Relaxed structures: Pd3AgS4

One point defect at a time was put into Pd3AgS4: Pd vacancy (site 2 of 2); S interstitial. The perfect cell has 32 atoms. Its lattice was held, and the atoms relaxed.

Pd3AgS4 (P42/m), relaxed in r2SCAN+rVV10:
{"group": "P4_2/m", "cell": {"a": 6.62, "c": 6.588}, "sites": [["Ag", "2e", 0, 0, 0.25], ["Pd", "2c", 0, 0.5, 0], ["Pd", "4j", 0.2723, 0.4589, 0.5], ["S", "8k", 0.1963, 0.6768, 0.2328]]}

A neutral Pd vacancy (site 2 of 2) in Pd3AgS4 (P42/m), 32-atom cell, relaxed in r2SCAN:
31
Lattice="-6.6617 0 -6.6029 0 6.6617 -6.6029 6.6617 0 -6.6029" pbc="T T T"
S 2.112 5.367 -14.987
S -1.26 4.488 -14.724
Pd 0.116 3.292 -13.206
Pd -3.017 4.872 -13.206
Pd 3.574 4.913 -13.206
S -1.26 4.488 -11.687
S 5.328 4.526 -11.68
S 1.366 2.133 -11.638
Ag 0.009 0.034 -11.543
S -2.154 1.315 -11.446
S -4.493 5.362 -11.444
S 2.112 5.367 -11.425
Pd -1.783 3.04 -9.902
Pd 4.878 3.04 -9.906
Pd -4.933 3.6 -9.911
Pd 1.729 3.6 -9.897
Pd -3.315 6.653 -9.894
Pd 3.346 6.653 -9.915
S -2.128 1.281 -8.397
S 4.507 1.315 -8.363
S 2.169 5.362 -8.364
Ag -0.029 0.01 -8.341
S -5.296 2.133 -8.171
S 1.256 2.145 -8.13
S -1.334 4.526 -8.128
Pd 3.026 1.79 -6.603
Pd -0.05 3.332 -6.603
S 1.256 2.145 -5.076
Ag -0.029 0.01 -4.865
S -2.128 1.281 -4.808
Ag 0.009 0.034 -1.663

A neutral Pd vacancy (site 2 of 2) in Pd3AgS4 (P42/m), 32-atom cell, relaxed in PBEsol:
31
Lattice="-6.5679 0 -6.5626 0 6.5679 -6.5626 6.5679 0 -6.5626" pbc="T T T"
S 2.069 5.288 -14.906
S -1.239 4.42 -14.622
Pd 0.135 3.229 -13.125
Pd -2.994 4.779 -13.125
Pd 3.503 4.871 -13.125
S 1.389 2.075 -11.577
S -1.239 4.42 -11.628
S 5.244 4.488 -11.616
Ag 0.012 0.035 -11.467
S -2.111 1.305 -11.358
S -4.444 5.273 -11.371
S 2.069 5.288 -11.345
Pd 4.803 3.026 -9.852
Pd -4.856 3.526 -9.852
Pd -1.765 3.026 -9.835
Pd 1.711 3.526 -9.836
Pd -3.275 6.56 -9.841
Pd 3.293 6.56 -9.847
Ag -0.039 0.011 -8.291
S -2.112 1.283 -8.329
S 4.456 1.305 -8.33
S 2.124 5.273 -8.317
S -5.179 2.075 -8.111
S 1.243 2.104 -8.071
S -1.324 4.488 -8.072
Pd 3.007 1.765 -6.563
Pd -0.051 3.292 -6.563
S 1.243 2.104 -5.054
Ag -0.039 0.011 -4.834
S -2.112 1.283 -4.797
Ag 0.012 0.035 -1.658

A neutral Pd vacancy (site 2 of 2) in Pd3AgS4 (P42/m), 32-atom cell, relaxed in r2SCAN+rVV10:
31
Lattice="-6.6204 0 -6.5878 0 6.6204 -6.5878 6.6204 0 -6.5878" pbc="T T T"
S 2.093 5.335 -14.952
S -1.249 4.458 -14.692
Pd 0.13 3.265 -13.176
Pd -3.002 4.833 -13.176
Pd 3.547 4.89 -13.176
S -1.249 4.458 -11.659
S 5.293 4.51 -11.651
S 1.387 2.108 -11.618
Ag 0.013 0.037 -11.518
S -2.134 1.308 -11.417
S -4.473 5.324 -11.423
S 2.093 5.335 -11.399
Pd -1.777 3.028 -9.873
Pd 4.844 3.028 -9.89
Pd -4.898 3.571 -9.887
Pd 1.722 3.571 -9.876
Pd -3.298 6.613 -9.877
Pd 3.323 6.613 -9.886
S -2.131 1.282 -8.353
Ag -0.039 0.012 -8.317
S 4.486 1.308 -8.347
S 2.147 5.324 -8.341
S -5.234 2.108 -8.145
S 1.247 2.124 -8.114
S -1.327 4.51 -8.112
Pd 3.012 1.774 -6.588
Pd -0.049 3.315 -6.588
S 1.247 2.124 -5.062
Ag -0.039 0.012 -4.859
S -2.131 1.282 -4.823
Ag 0.013 0.037 -1.657

A neutral S interstitial in Pd3AgS4 (P42/m), 32-atom cell, relaxed in r2SCAN:
33
Lattice="-6.6617 0 -6.6029 0 6.6617 -6.6029 6.6617 0 -6.6029" pbc="T T T"
Ag 0.033 6.619 -18.219
Pd 3.306 6.637 -16.441
Pd -3.239 6.653 -16.405
Ag 0.161 6.652 -15.386
S 2.231 5.265 -14.925
S -1.261 4.517 -14.711
Pd 3.678 4.823 -13.181
Pd -0.042 3.33 -13.136
Pd -3.019 4.772 -13.134
S 1.208 2.182 -11.558
S -1.289 4.464 -11.565
S 5.404 4.466 -11.618
S -2.11 1.283 -11.398
S -4.478 5.283 -11.388
S 2.315 5.38 -11.366
Pd -1.802 3.03 -9.85
Pd 4.822 3.081 -9.827
Pd -4.803 3.535 -9.826
Pd 1.796 3.684 -9.819
S 4.498 1.295 -8.327
S -2.248 1.388 -8.272
S 2.21 5.371 -8.264
Ag 0.001 6.638 -8.261
S -5.437 2.149 -8.08
S 1.35 2.166 -8.142
S -1.241 4.463 -8.077
Pd 3.091 1.812 -6.574
Pd 0.014 3.227 -6.558
Pd -3.77 1.89 -6.509
Ag -1.105 0.177 -6.43
S 1.406 2.142 -5.006
S 0.68 0.112 -4.734
S -2.359 1.424 -4.718

A neutral S interstitial in Pd3AgS4 (P42/m), 32-atom cell, relaxed in PBEsol:
33
Lattice="-6.5679 0 -6.5626 0 6.5679 -6.5626 6.5679 0 -6.5626" pbc="T T T"
Ag 0.032 6.518 -18.101
Pd 3.257 6.53 -16.322
Pd -3.219 6.555 -16.335
Ag 0.169 6.547 -15.287
S 2.187 5.154 -14.84
S -1.213 4.495 -14.615
Pd -0.017 3.291 -13.06
Pd 3.6 4.734 -13.09
Pd -2.944 4.751 -13.052
S 1.203 2.12 -11.492
S 5.322 4.415 -11.543
S -1.215 4.455 -11.5
S -2.071 1.285 -11.331
S -4.412 5.198 -11.317
S 2.257 5.25 -11.289
Pd -1.763 3.041 -9.808
Pd -4.726 3.445 -9.783
Pd 1.79 3.581 -9.758
Pd 4.753 3.074 -9.744
S 4.45 1.286 -8.265
S -2.231 1.393 -8.29
S 2.18 5.276 -8.223
Ag 0.009 6.536 -8.216
S 1.331 2.102 -8.075
S -5.351 2.092 -8.029
S -1.226 4.417 -8.015
Pd 3.052 1.779 -6.519
Pd -3.685 1.855 -6.474
Pd 0.012 3.177 -6.507
Ag -1.11 0.359 -6.429
S 1.368 2.079 -4.978
S 0.535 0.019 -4.692
S -2.325 1.415 -4.636

A neutral S interstitial in Pd3AgS4 (P42/m), 32-atom cell, relaxed in r2SCAN+rVV10:
33
Lattice="-6.6204 0 -6.5878 0 6.6204 -6.5878 6.6204 0 -6.5878" pbc="T T T"
Ag 0.033 6.577 -18.221
Pd -3.22 6.61 -16.367
Pd 3.288 6.591 -16.399
Ag 0.141 6.615 -15.422
S 2.198 5.237 -14.881
S -1.248 4.498 -14.678
Pd -0.034 3.316 -13.099
Pd -2.991 4.75 -13.098
Pd 3.642 4.794 -13.147
S 5.365 4.442 -11.586
S 1.207 2.161 -11.523
S -1.267 4.458 -11.526
S -2.093 1.278 -11.376
S -4.453 5.251 -11.365
S 2.289 5.338 -11.334
Pd -1.79 3.023 -9.829
Pd 4.793 3.062 -9.799
Pd -4.777 3.511 -9.8
Pd 1.788 3.651 -9.787
S 4.475 1.285 -8.299
S -2.236 1.388 -8.258
S 2.195 5.336 -8.235
Ag 0.002 6.596 -8.236
S -5.402 2.131 -8.057
S 1.335 2.138 -8.12
S -1.239 4.442 -8.056
Pd 3.067 1.795 -6.552
Ag -1.059 0.197 -6.455
Pd -3.736 1.874 -6.49
Pd 0.008 3.205 -6.538
S 1.39 2.122 -4.984
S 0.646 0.093 -4.699
S -2.32 1.403 -4.706
